Relaxed crystal structures

Y2Hf3O9 (P-1), relaxed in r2SCAN:
{"group": "P-1", "cell": {"a": 6.338, "b": 7.341, "c": 8.13, "alpha": 76.78, "beta": 74.61, "gamma": 72.98}, "sites": [["Hf", "1a", 0, 0, 0], ["Hf", "1c", 0, 0.5, 0], ["Hf", "2i", 0.4508, 0.0856, 0.1994], ["Hf", "2i", 0.7808, 0.1902, 0.4386], ["Y", "2i", 0.4162, 0.582, 0.1974], ["Y", "2i", 0.8158, 0.6894, 0.3965], ["O", "2i", 0.2035, 0.9808, 0.7498], ["O", "2i", 0.6713, 0.6423, 0.9422], ["O", "2i", 0.6889, 0.034, 0.9536], ["O", "2i", 0.195, 0.561, 0.757], ["O", "2i", 0.0534, 0.7099, 0.1], ["O", "2i", 0.8553, 0.9078, 0.6031], ["O", "2i", 0.4633, 0.2769, 0.3584], ["O", "2i", 0.4793, 0.8011, 0.3277], ["O", "2i", 0.8385, 0.3858, 0.5623]]}

Lu2Zr3O9 (P-1), relaxed in r2SCAN:
{"group": "P-1", "cell": {"a": 6.362, "b": 7.314, "c": 8.109, "alpha": 77.24, "beta": 75.32, "gamma": 72.73}, "sites": [["Zr", "1a", 0, 0, 0], ["Zr", "1c", 0, 0.5, 0], ["Zr", "2i", 0.4586, 0.0816, 0.2016], ["Lu", "2i", 0.7978, 0.1978, 0.4301], ["Lu", "2i", 0.4086, 0.6032, 0.1822], ["Zr", "2i", 0.784, 0.685, 0.4363], ["O", "2i", 0.2019, 0.0239, 0.7418], ["O", "2i", 0.6655, 0.6501, 0.9453], ["O", "2i", 0.6925, 0.0326, 0.94], ["O", "2i", 0.1719, 0.5117, 0.7406], ["O", "2i", 0.1271, 0.7112, 0.0261], ["O", "2i", 0.8298, 0.8893, 0.5952], ["O", "2i", 0.4739, 0.3032, 0.342], ["O", "2i", 0.4846, 0.7875, 0.3368], ["O", "2i", 0.8653, 0.3893, 0.5894]]}

Sm2Zr3O9 (P-1), relaxed in r2SCAN:
{"group": "P-1", "cell": {"a": 6.459, "b": 7.461, "c": 8.235, "alpha": 77.1, "beta": 74.97, "gamma": 71.94}, "sites": [["Zr", "1a", 0, 0, 0], ["Zr", "1c", 0, 0.5, 0], ["Zr", "2i", 0.455, 0.0766, 0.2051], ["Sm", "2i", 0.8047, 0.2009, 0.4127], ["Sm", "2i", 0.4187, 0.6081, 0.1807], ["Zr", "2i", 0.7834, 0.6873, 0.4401], ["O", "2i", 0.1998, 0.0409, 0.7485], ["O", "2i", 0.685, 0.6604, 0.9357], ["O", "2i", 0.6935, 0.0401, 0.9336], ["O", "2i", 0.1775, 0.4903, 0.7455], ["O", "2i", 0.1377, 0.7162, 0.9903], ["O", "2i", 0.8203, 0.8894, 0.5902], ["O", "2i", 0.4689, 0.2981, 0.3374], ["O", "2i", 0.4806, 0.7922, 0.3464], ["O", "2i", 0.8675, 0.3928, 0.5843]]}

Sm2Zr3O9 (P-1), no spin, relaxed in r2SCAN:
{"group": "P-1", "cell": {"a": 6.443, "b": 7.434, "c": 8.251, "alpha": 77, "beta": 74.91, "gamma": 73.21}, "sites": [["Zr", "1a", 0, 0, 0], ["Zr", "1c", 0, 0.5, 0], ["Zr", "2i", 0.4503, 0.0869, 0.1998], ["Zr", "2i", 0.7822, 0.19, 0.4362], ["Sm", "2i", 0.4162, 0.5866, 0.1947], ["Sm", "2i", 0.8153, 0.694, 0.3981], ["O", "2i", 0.2024, 0.9786, 0.7528], ["O", "2i", 0.6784, 0.645, 0.938], ["O", "2i", 0.6867, 0.0397, 0.9542], ["O", "2i", 0.196, 0.5592, 0.7596], ["O", "2i", 0.0513, 0.7112, 0.0991], ["O", "2i", 0.8563, 0.9051, 0.5988], ["O", "2i", 0.4677, 0.2753, 0.3559], ["O", "2i", 0.4729, 0.8086, 0.3308], ["O", "2i", 0.8338, 0.3859, 0.5593]]}

Nd2Zr3O9 (P-1), relaxed in r2SCAN:
{"group": "P-1", "cell": {"a": 6.504, "b": 7.513, "c": 8.277, "alpha": 77.13, "beta": 74.79, "gamma": 71.66}, "sites": [["Zr", "1a", 0, 0, 0], ["Zr", "1c", 0, 0.5, 0], ["Zr", "2i", 0.4527, 0.0749, 0.2072], ["Nd", "2i", 0.808, 0.2016, 0.4055], ["Nd", "2i", 0.4195, 0.6091, 0.1801], ["Zr", "2i", 0.7836, 0.6878, 0.4404], ["O", "2i", 0.1999, 0.0449, 0.7511], ["O", "2i", 0.6907, 0.6631, 0.9328], ["O", "2i", 0.6956, 0.0403, 0.9315], ["O", "2i", 0.1772, 0.4848, 0.7474], ["O", "2i", 0.1382, 0.7178, 0.9818], ["O", "2i", 0.8171, 0.8902, 0.5875], ["O", "2i", 0.466, 0.2964, 0.3367], ["O", "2i", 0.4799, 0.7933, 0.3487], ["O", "2i", 0.8688, 0.394, 0.5816]]}

Nd2Zr3O9 (P-1), relaxed in HSEsol:
{"group": "P-1", "cell": {"a": 6.443, "b": 7.437, "c": 8.191, "alpha": 77.16, "beta": 74.79, "gamma": 71.65}, "sites": [["Zr", "1a", 0, 0, 0], ["Zr", "1c", 0, 0.5, 0], ["Zr", "2i", 0.4546, 0.0745, 0.2064], ["Nd", "2i", 0.8083, 0.2016, 0.4057], ["Nd", "2i", 0.4207, 0.6083, 0.1799], ["Zr", "2i", 0.7836, 0.6885, 0.4408], ["O", "2i", 0.199, 0.0455, 0.7511], ["O", "2i", 0.6915, 0.6629, 0.9322], ["O", "2i", 0.6939, 0.0409, 0.9333], ["O", "2i", 0.1784, 0.4841, 0.7476], ["O", "2i", 0.1398, 0.7177, 0.9807], ["O", "2i", 0.8168, 0.8902, 0.5872], ["O", "2i", 0.4663, 0.2954, 0.3363], ["O", "2i", 0.4801, 0.794, 0.3486], ["O", "2i", 0.8681, 0.3949, 0.5811]]}

Sm2Zr3O9 (C2), relaxed in r2SCAN:
{"group": "I2", "cell": {"a": 8.393, "b": 5.309, "c": 8.194, "beta": 87.21}, "sites": [["Zr", "2b", 0.5, 0.75, 0], ["Zr", "4c", 0.2137, 0.2842, 0.1146], ["Sm", "4c", 0.1104, 0.7342, 0.7896], ["O", "2a", 0, 0.4429, 0], ["O", "4c", 0.2432, 0.0463, 0.9163], ["O", "4c", 0.1103, 0.0021, 0.2651], ["O", "4c", 0.3206, 0.5316, 0.9277], ["O", "4c", 0.0887, 0.4964, 0.3225]]}

Nd2Zr3O9 (P-1), relaxed in r2SCAN:
{"group": "P-1", "cell": {"a": 7.536, "b": 7.485, "c": 13.525, "alpha": 81.5, "beta": 81.16, "gamma": 89.91}, "sites": [["Zr", "1a", 0, 0, 0], ["Zr", "1c", 0, 0.5, 0], ["Nd", "1d", 0.5, 0, 0], ["Nd", "1e", 0.5, 0.5, 0], ["Zr", "2i", 0.1974, 0.1985, 0.207], ["Zr", "2i", 0.687, 0.1953, 0.205], ["Nd", "2i", 0.1922, 0.6962, 0.1994], ["Nd", "2i", 0.689, 0.6883, 0.2026], ["Zr", "2i", 0.3945, 0.8745, 0.4193], ["Zr", "2i", 0.3909, 0.4186, 0.4104], ["Nd", "2i", 0.8948, 0.9076, 0.3979], ["Zr", "2i", 0.93, 0.4, 0.4038], ["O", "2i", 0.17, 0.0135, 0.1087], ["O", "2i", 0.1825, 0.4363, 0.1038], ["O", "2i", 0.7588, 0.0123, 0.1006], ["O", "2i", 0.7626, 0.4294, 0.1003], ["O", "2i", 0.9792, 0.732, 0.0675], ["O", "2i", 0.4592, 0.2106, 0.1318], ["O", "2i", 0.4698, 0.7234, 0.0997], ["O", "2i", 0.2136, 0.973, 0.3145], ["O", "2i", 0.1918, 0.3887, 0.3117], ["O", "2i", 0.6291, 0.9553, 0.3121], ["O", "2i", 0.5825, 0.3812, 0.291], ["O", "2i", 0.921, 0.2002, 0.2732], ["O", "2i", 0.9135, 0.6438, 0.3038], ["O", "2i", 0.4061, 0.6766, 0.3223], ["O", "2i", 0.3873, 0.1343, 0.4777], ["O", "2i", 0.3706, 0.6113, 0.5169], ["O", "2i", 0.8728, 0.1484, 0.4886], ["O", "2i", 0.877, 0.6062, 0.501]]}
